Relaxed point defects in Y12Ag5In (Immm)

Each is one defect in a periodic cell, named by the atoms that it adds and removes. Nearby atoms may have rearranged, and its site needn't be the most stable one. Unless it was free, the lattice is the bulk crystal's, which may come from another functional.

One Y vacancy (Ag15In3Y35), relaxed in r2SCAN:
53
Lattice="-9.8728 0 0 0 0 10.3395 14.8091 14.7877 -15.5092" pbc="T T T"
Y 5.067 13.004 -12.999
Ag 9.832 9.952 -10.337
Y 2.671 11.731 -10.343
Y 7.137 11.747 -10.33
Ag 9.808 13.379 -10.35
Ag 4.907 9.921 -8.992
Y -0.042 7.952 -7.914
Y 9.821 11.764 -7.831
Y 4.905 12.897 -7.598
Y 2.84 9.86 -6.973
Y 6.966 9.868 -6.974
Y -2.188 6.65 -5.161
Y 2.136 6.662 -5.155
Ag 4.895 8.44 -5.149
In -0.027 9.825 -5.148
Ag 4.92 11.331 -5.114
Y 12.068 13.001 -5.147
Y 7.631 13.06 -5.09
Ag -0.029 4.867 -3.822
Y 6.996 9.842 -3.365
Y 2.818 9.903 -3.339
Y -4.988 3.023 -2.662
Y 4.895 6.835 -2.744
Y -0.014 7.957 -2.393
Y 9.772 11.807 -2.45
Y -2.096 4.927 -1.803
Y 2.029 4.92 -1.804
Ag 4.926 9.966 -1.371
Y -2.741 1.786 0.023
In 4.909 4.962 0.022
Ag -0.041 6.347 0.021
Y 2.749 8.137 0.009
Y 7.073 8.125 0.015
Y -7.178 1.727 0.08
Ag -0.016 3.456 0.056
Y -2.118 4.884 1.831
Y 2.059 4.946 1.805
Y 0.131 1.783 2.511
Y -5.037 2.981 2.72
Y 4.923 6.83 2.777
Ag -6.787 0 3.027
Y -2.978 0 3.273
Ag -0.01 4.822 3.799
Ag -5.001 1.408 5.16
Y 2.201 3.04 5.179
Y -2.266 3.057 5.166
Ag -4.977 4.835 5.172
In -0.194 0 5.254
Y -6.948 0 7.1
Y -3.024 0 7.121
Y -0.032 1.89 7.912
Ag -4.964 0 9.394
Ag -0.188 0 10.313

One Ag vacancy (Ag14In3Y36, net moment 0.9 μB), relaxed in r2SCAN:
53
Lattice="-9.8728 0 0 0 0 10.3395 14.8091 14.7877 -15.5092" pbc="T T T"
Y 4.936 12.916 -13.058
Ag 9.873 13.328 -10.355
Ag 9.873 9.881 -10.296
Y 2.708 11.684 -10.347
Y 7.164 11.684 -10.347
Ag 4.936 9.902 -9
Y 0 7.936 -7.914
Y 9.873 11.753 -7.843
Y 4.936 12.9 -7.632
Y 2.861 9.857 -7.001
Y 7.012 9.857 -7.001
Y -2.182 6.676 -5.181
Y 2.182 6.676 -5.181
Ag 4.936 8.429 -5.179
In 0 9.805 -5.178
Ag 4.936 11.305 -5.178
Y 7.65 13.007 -5.164
Y 12.096 13.007 -5.164
Ag -4.936 4.906 -5.126
Ag 0 4.885 -3.831
Y 2.863 9.859 -3.378
Y 7.01 9.859 -3.378
Y -4.936 3.034 -2.673
Y 4.936 6.852 -2.744
Y 0 7.942 -2.43
Y 9.873 11.672 -2.448
Y -2.075 4.931 -1.831
Y 2.075 4.931 -1.831
Ag 4.936 9.907 -1.377
Y -7.159 1.781 0.005
Y -2.713 1.781 0.005
Ag 0 3.483 -0.008
In 4.936 4.983 -0.008
Ag 0 6.359 -0.009
Y 2.755 8.112 -0.011
Y 7.118 8.112 -0.011
Y -2.073 4.929 1.792
Y 2.073 4.929 1.792
Y 0 1.872 2.451
Y -4.936 3.116 2.721
Y 4.936 6.845 2.74
Y -6.865 0 3.268
Y -3.008 0 3.268
Ag 0 4.88 3.793
In 0 0 5.159
Ag -4.936 1.46 5.154
Y -2.228 3.104 5.162
Y 2.228 3.104 5.162
Y -6.874 0 7.092
Y -2.999 0 7.092
Y 0 1.887 7.877
Ag -4.936 0 9.426
Ag 0 0 10.319

One In vacancy (Ag15In2Y36), relaxed in r2SCAN:
53
Lattice="-9.8728 0 0 0 0 10.3395 14.8091 14.7877 -15.5092" pbc="T T T"
Y 4.937 12.872 -13.083
Ag 9.873 9.872 -10.339
Y 2.747 11.645 -10.34
Y 7.126 11.645 -10.339
Ag 9.873 13.376 -10.339
In 4.936 14.779 -10.339
Ag 4.936 9.851 -8.982
Y -0.002 7.945 -7.888
Y 9.872 11.774 -7.913
Y 4.936 12.872 -7.596
Y 2.856 9.849 -6.984
Y 7.015 9.85 -6.982
Ag 4.936 4.929 -5.17
Y -2.217 6.695 -5.167
Y 2.217 6.695 -5.173
Ag 4.936 8.393 -5.17
In 9.873 9.867 -5.17
Ag 4.936 11.27 -5.17
Y 7.683 13.001 -5.169
Y 12.063 13.001 -5.171
Ag 4.936 14.774 -5.17
Ag 0 4.929 -3.817
Y 7.017 9.849 -3.355
Y 2.858 9.85 -3.357
Y -4.932 3.026 -2.709
Y 4.932 6.832 -2.709
Y 0.002 7.945 -2.451
Y 9.873 11.774 -2.426
Y -2.058 4.926 -1.818
Y 2.058 4.932 -1.818
Ag 4.937 9.851 -1.357
Y -7.194 1.718 -0.001
Y -2.679 1.718 0.001
Ag 0 3.489 0
Ag 0 6.369 0
Y 2.679 8.141 0.001
Y 7.194 8.141 -0.001
Ag -4.936 0.007 1.357
Y -2.058 4.932 1.818
Y 2.058 4.926 1.818
Y 0.002 1.913 2.451
Y -4.94 3.026 2.709
Y 4.94 6.832 2.709
Y -7.015 0.008 3.357
Y -2.856 0.009 3.355
Ag 0 4.929 3.817
Ag -4.936 1.466 5.17
Y -2.217 3.163 5.167
Y 2.217 3.163 5.173
Y -7.017 0.009 6.984
Y -2.858 0.008 6.982
Y -0.002 1.913 7.888
Ag -4.937 0.007 8.982
